Relaxed structures: P-3m1 HfSe2(0001) on Pnma MoO3(100)

6 cells of HfSe2(0001) on 5 of MoO3(100), with [11-20] along [010]; the film is strained by +0.0% and −1.8% in the plane and +1.1% along its normal. The learned potential PET-MAD placed the film on the substrate, for up to three pairs of terminations. DFT then relaxed up to 6 Å on each side of the interface, with the rest of the substrate held and the rest of the film rigid, and the same atoms of each slab alone.

The interface (24 Hf, 30 Mo, 90 O and 48 Se atoms), relaxed in r2SCAN+rVV10:
192
Lattice="3.6869 0 0 0 19.5073 0 0 0 60.48" pbc="T T F"
O 0.919 0.112 7.911
O 0.919 4.014 7.911
O 0.919 7.915 7.911
O 0.919 11.816 7.911
O 0.919 15.718 7.911
Mo 0.919 0.282 9.568
Mo 0.919 4.184 9.568
Mo 0.919 8.085 9.568
Mo 0.919 11.987 9.568
Mo 0.919 15.888 9.568
O 0.918 2.015 9.784
O 0.918 5.917 9.784
O 0.918 9.818 9.784
O 0.918 13.72 9.784
O 0.918 17.621 9.784
O 2.762 3.886 10.108
O 2.762 7.788 10.108
O 2.762 11.689 10.108
O 2.762 15.59 10.108
O 2.762 19.492 10.108
O 0.917 0.001 11.945
O 0.917 3.903 11.945
O 0.917 7.804 11.945
O 0.917 11.706 11.945
O 0.917 15.607 11.945
O 2.76 1.88 12.245
O 2.76 5.781 12.245
O 2.76 9.682 12.245
O 2.76 13.584 12.245
O 2.76 17.485 12.245
Mo 2.764 3.609 12.473
Mo 2.764 7.511 12.473
Mo 2.764 11.412 12.473
Mo 2.764 15.313 12.473
Mo 2.764 19.215 12.473
O 2.765 3.767 14.138
O 2.765 7.669 14.138
O 2.765 11.57 14.138
O 2.765 15.472 14.138
O 2.765 19.373 14.138
O 0.922 1.817 14.733
O 0.922 5.718 14.733
O 0.922 9.62 14.733
O 0.922 13.521 14.733
O 0.922 17.422 14.733
Mo 0.922 1.651 16.399
Mo 0.922 5.553 16.399
Mo 0.922 9.454 16.399
Mo 0.922 13.355 16.399
Mo 0.922 17.257 16.399
O 0.922 3.819 16.621
O 0.922 7.721 16.621
O 0.922 11.622 16.621
O 0.922 15.524 16.621
O 0.922 19.425 16.621
O 2.765 1.95 16.929
O 2.765 5.852 16.929
O 2.765 9.753 16.929
O 2.765 13.655 16.929
O 2.765 17.556 16.929
O 0.922 1.951 18.75
O 0.922 5.853 18.75
O 0.922 9.754 18.75
O 0.922 13.655 18.75
O 0.922 17.557 18.75
O 2.765 0.082 19.058
O 2.765 3.984 19.058
O 2.765 7.885 19.058
O 2.765 11.787 19.058
O 2.765 15.688 19.058
Mo 2.765 2.25 19.28
Mo 2.765 6.152 19.28
Mo 2.765 10.053 19.28
Mo 2.765 13.955 19.28
Mo 2.765 17.856 19.28
O 2.765 2.085 20.946
O 2.765 5.986 20.946
O 2.765 9.888 20.946
O 2.765 13.789 20.946
O 2.765 17.691 20.946
O 0.922 0.134 21.541
O 0.922 4.035 21.541
O 0.922 7.937 21.541
O 0.922 11.838 21.541
O 0.922 15.74 21.541
Mo 0.921 0.293 23.204
Mo 0.924 4.202 23.202
Mo 0.921 8.101 23.204
Mo 0.923 12.001 23.203
Mo 0.922 15.904 23.203
O 0.922 2.024 23.429
O 0.923 5.932 23.43
O 0.921 9.831 23.431
O 0.922 13.732 23.427
O 0.921 17.634 23.433
O 2.768 3.905 23.73
O 2.764 7.812 23.738
O 2.766 11.699 23.732
O 2.765 15.614 23.73
O 2.764 19.505 23.739
O 0.926 3.891 25.543
O 0.918 7.804 25.577
O 0.924 11.694 25.55
O 0.924 15.604 25.572
O 0.919 19.492 25.576
O 2.767 13.575 25.815
O 2.765 1.864 25.87
O 2.765 5.775 25.855
O 2.766 9.677 25.926
O 2.765 17.467 25.917
Mo 2.773 3.602 26.07
Mo 2.759 7.507 26.108
Mo 2.769 11.421 26.086
Mo 2.767 15.301 26.095
Mo 2.76 19.208 26.11
O 2.786 3.782 27.729
O 2.773 11.659 27.739
O 2.75 7.635 27.773
O 2.769 15.392 27.762
O 2.753 19.389 27.77
Se 0.749 13.675 30.569
Se 2.59 16.976 30.613
Se 0.749 0.72 30.697
Se 0.75 7.139 30.727
Se 2.59 10.375 30.652
Se 2.587 3.925 30.784
Hf 2.591 12.582 32.149
Hf 0.747 15.838 32.15
Hf 2.591 19.093 32.238
Hf 0.745 2.832 32.336
Hf 2.591 6.083 32.325
Hf 0.746 9.327 32.25
Se 2.591 14.746 33.724
Se 0.748 11.534 33.757
Se 0.748 17.964 33.783
Se 2.59 1.703 33.881
Se 0.747 5 33.906
Se 2.591 8.277 33.854
Se 0.75 0.638 36.908
Se 2.594 3.889 36.908
Se 0.75 7.14 36.908
Se 2.594 10.392 36.908
Se 0.75 13.643 36.908
Se 2.594 16.894 36.908
Hf 0.752 2.799 38.483
Hf 2.595 6.05 38.483
Hf 0.752 9.302 38.483
Hf 2.595 12.553 38.483
Hf 0.752 15.804 38.483
Hf 2.595 19.055 38.483
Se 2.595 1.707 40.055
Se 0.751 4.958 40.055
Se 2.595 8.209 40.055
Se 0.751 11.46 40.055
Se 2.595 14.711 40.055
Se 0.751 17.963 40.055
Se 0.75 0.638 43.168
Se 2.594 3.889 43.168
Se 0.75 7.14 43.168
Se 2.594 10.392 43.168
Se 0.75 13.643 43.168
Se 2.594 16.894 43.168
Hf 0.752 2.799 44.743
Hf 2.595 6.05 44.743
Hf 0.752 9.302 44.743
Hf 2.595 12.553 44.743
Hf 0.752 15.804 44.743
Hf 2.595 19.055 44.743
Se 2.595 1.707 46.315
Se 0.751 4.958 46.315
Se 2.595 8.209 46.315
Se 0.751 11.46 46.315
Se 2.595 14.711 46.315
Se 0.751 17.963 46.315
Se 0.746 0.632 49.42
Se 2.589 3.883 49.42
Se 0.746 7.134 49.42
Se 2.589 10.386 49.42
Se 0.746 13.637 49.42
Se 2.589 16.888 49.42
Hf 0.745 2.786 50.988
Hf 2.588 6.037 50.988
Hf 0.745 9.289 50.988
Hf 2.588 12.54 50.988
Hf 0.745 15.791 50.988
Hf 2.588 19.042 50.988
Se 2.588 1.694 52.557
Se 0.745 4.946 52.557
Se 2.588 8.197 52.557
Se 0.745 11.448 52.557
Se 2.588 14.699 52.557
Se 0.745 17.95 52.557

The strained slab of P-3m1 HfSe2(0001) alone (24 Hf and 48 Se atoms), relaxed in r2SCAN+rVV10:
72
Lattice="3.6869 0 0 0 19.5073 0 0 0 35.84" pbc="T T F"
Se 0.747 0.658 6.974
Se 2.59 3.908 6.974
Se 0.747 7.16 6.973
Se 2.59 10.411 6.973
Se 0.747 13.663 6.973
Se 2.59 16.914 6.974
Hf 0.746 2.817 8.548
Hf 2.591 6.069 8.547
Hf 0.746 9.32 8.547
Hf 2.59 12.572 8.546
Hf 0.747 15.823 8.547
Hf 2.59 19.074 8.548
Se 2.59 1.727 10.12
Se 0.747 4.979 10.119
Se 2.59 8.229 10.119
Se 0.747 11.481 10.119
Se 2.59 14.732 10.119
Se 0.747 17.983 10.12
Se 0.749 0.641 13.21
Se 2.592 3.893 13.21
Se 0.749 7.144 13.21
Se 2.592 10.395 13.21
Se 0.749 13.646 13.21
Se 2.592 16.898 13.21
Hf 0.75 2.803 14.785
Hf 2.594 6.054 14.785
Hf 0.75 9.305 14.785
Hf 2.594 12.556 14.785
Hf 0.75 15.807 14.785
Hf 2.594 19.059 14.785
Se 2.593 1.71 16.357
Se 0.75 4.961 16.357
Se 2.593 8.212 16.357
Se 0.75 11.464 16.357
Se 2.593 14.715 16.357
Se 0.75 17.966 16.357
Se 0.749 0.641 19.471
Se 2.592 3.893 19.471
Se 0.749 7.144 19.471
Se 2.592 10.395 19.471
Se 0.749 13.646 19.471
Se 2.592 16.898 19.471
Hf 0.75 2.803 21.045
Hf 2.594 6.054 21.045
Hf 0.75 9.305 21.045
Hf 2.594 12.556 21.045
Hf 0.75 15.807 21.045
Hf 2.594 19.059 21.045
Se 2.593 1.71 22.617
Se 0.75 4.961 22.617
Se 2.593 8.212 22.617
Se 0.75 11.464 22.617
Se 2.593 14.715 22.617
Se 0.75 17.966 22.617
Se 0.745 0.635 25.723
Se 2.588 3.887 25.723
Se 0.745 7.138 25.723
Se 2.588 10.389 25.723
Se 0.745 13.64 25.723
Se 2.588 16.892 25.723
Hf 0.743 2.79 27.29
Hf 2.587 6.041 27.29
Hf 0.743 9.292 27.29
Hf 2.587 12.543 27.29
Hf 0.743 15.794 27.29
Hf 2.587 19.046 27.29
Se 2.587 1.698 28.859
Se 0.744 4.949 28.859
Se 2.587 8.2 28.859
Se 0.744 11.451 28.859
Se 2.587 14.703 28.859
Se 0.744 17.954 28.859
